Relaxed crystal structures

Ag2ZrF7 (P21/c), relaxed in r2SCAN+rVV10:
{"group": "P2_1/c", "cell": {"a": 6.886, "b": 10.765, "c": 7.227, "beta": 70.31}, "sites": [["Ag", "4e", 0.7375, 0.7752, -0.0256], ["Ag", "4e", 0.1867, 0.9418, 0.2605], ["Zr", "4e", 0.6898, 0.0792, 0.2952], ["F", "4e", 0.9216, 0.1089, 0.4373], ["F", "4e", 0.6919, -0.0123, 0.0316], ["F", "4e", -0.0697, 0.1509, 0.0853], ["F", "4e", 0.4071, 0.1288, 0.2684], ["F", "4e", 0.8456, 0.9107, 0.2983], ["F", "4e", 0.4685, 0.9218, 0.3948], ["F", "4e", 0.6448, 0.2645, 0.3745]]}

BiZr2NbO8 (P-1), relaxed in r2SCAN+rVV10:
{"group": "P-1", "cell": {"a": 5.241, "b": 7.56, "c": 7.623, "alpha": 93.33, "beta": 88.81, "gamma": 96.11}, "sites": [["Nb", "2i", 0.2305, 0.3283, 0.1645], ["Bi", "2i", 0.2415, 0.8629, 0.1479], ["Zr", "2i", 0.2925, 0.3813, 0.6632], ["Zr", "2i", 0.291, 0.8406, 0.6114], ["O", "2i", 0.0037, 0.0993, 0.2124], ["O", "2i", 0.0422, 0.7848, 0.4043], ["O", "2i", 0.1383, 0.316, 0.9269], ["O", "2i", 0.072, 0.5897, 0.6977], ["O", "2i", 0.4531, 0.1092, 0.6353], ["O", "2i", 0.4476, 0.3567, 0.4106], ["O", "2i", 0.3895, 0.5727, 0.1714], ["O", "2i", 0.504, 0.8313, 0.8634]]}
